Crystal record: Cd3Hg2Se4Te (Imm2)

Cd3Hg2Se4Te was modelled from Cd3Zn2Se4Te (Imm2; itself a constructed crystal) by replacing Zn by Hg.

We optimised the atoms and lattice with plane-wave r2SCAN in our DFT code, keeping the symmetry. We then ran G0W0@HSE06 (VASP) on the result. For comparison we relaxed it with PBEsol (our DFT code) and r2SCAN+D3(BJ)-ATM+SOC (our DFT code).

Computing times, on virtual CPUs of a shared AMD EPYC server
Method | k-points | One run
r2SCAN (our DFT code) | 6×6×6 | 2.7 min on 2 CPUs
PBEsol (our DFT code) | 6×6×6 | 2.5 min on 1 CPU
r2SCAN+D3(BJ)-ATM+SOC (our DFT code) | 6×6×6 | 2.7 min on 6 CPUs
TM (VASP) | 6×6×6 | not given
PBE0-1/3 (our DFT code) | 4×4×4 | 2.6 min on 4 CPUs
HSE06 (our DFT code) | 4×4×4 | 1.9 min on 4 CPUs
G0W0@HSE06 (VASP) | 2×2×2 | not given
One run is the wall time to compute the 10-atom cell from scratch, at fixed geometry with those k-points, plus any analysis of its bands, orbitals and charges, which differs between methods. Semilocal runs correct the energies, forces and stresses of PBE0-1/3 (our DFT code) and HSE06 (our DFT code) for a coarse k-mesh, and a single run's time leaves them out.

The G0W0@HSE06 gap is rough, as its basis and k-mesh aren't fully converged.

Property | r2SCAN | G0W0@HSE06 | PBEsol | r2SCAN+D3(BJ)-ATM+SOC
Band gap (eV) | 0.20 | 0.70 | 0.00 | 0.11
Formation energy (eV/atom) | −0.512 | n/a | −0.380 | −0.502
Volume per atom (Å³) | 30.30 | n/a | 29.53 | 29.77
Bulk modulus (GPa) | 48 | n/a | 49 | n/a
Shear modulus (GPa) | 14 | n/a | 15 | n/a
Debye temperature from elasticity (K) | 160 | n/a | 161 | n/a

The r2SCAN gap is so narrow that the bands may be crossed or inverted. PBE0-1/3 typically makes a semiconductor's gap 1.1 eV too wide. The hybrid PBE0-1/3 in our DFT code disagrees on the band gap, giving 1.74 eV.

At 0 K, PBEsol finds no imaginary vibration at the zone centre.

Orthorhombic, Imm2 (No. 44), with a = 4.420 Å, b = 22.032 Å, c = 6.224 Å
Hg 4d (0, 0.1970, 0.038)
Se 4d (0, 0.1023, 0.769), 4d (0, 0.2966, 0.779)
Cd 2a (0, 0, 0.996), 4d (0, 0.3939, 0.029)
Te 2b (1/2, 0, 0.274)

Hg has 4 Se at 2.67 to 2.72 Å.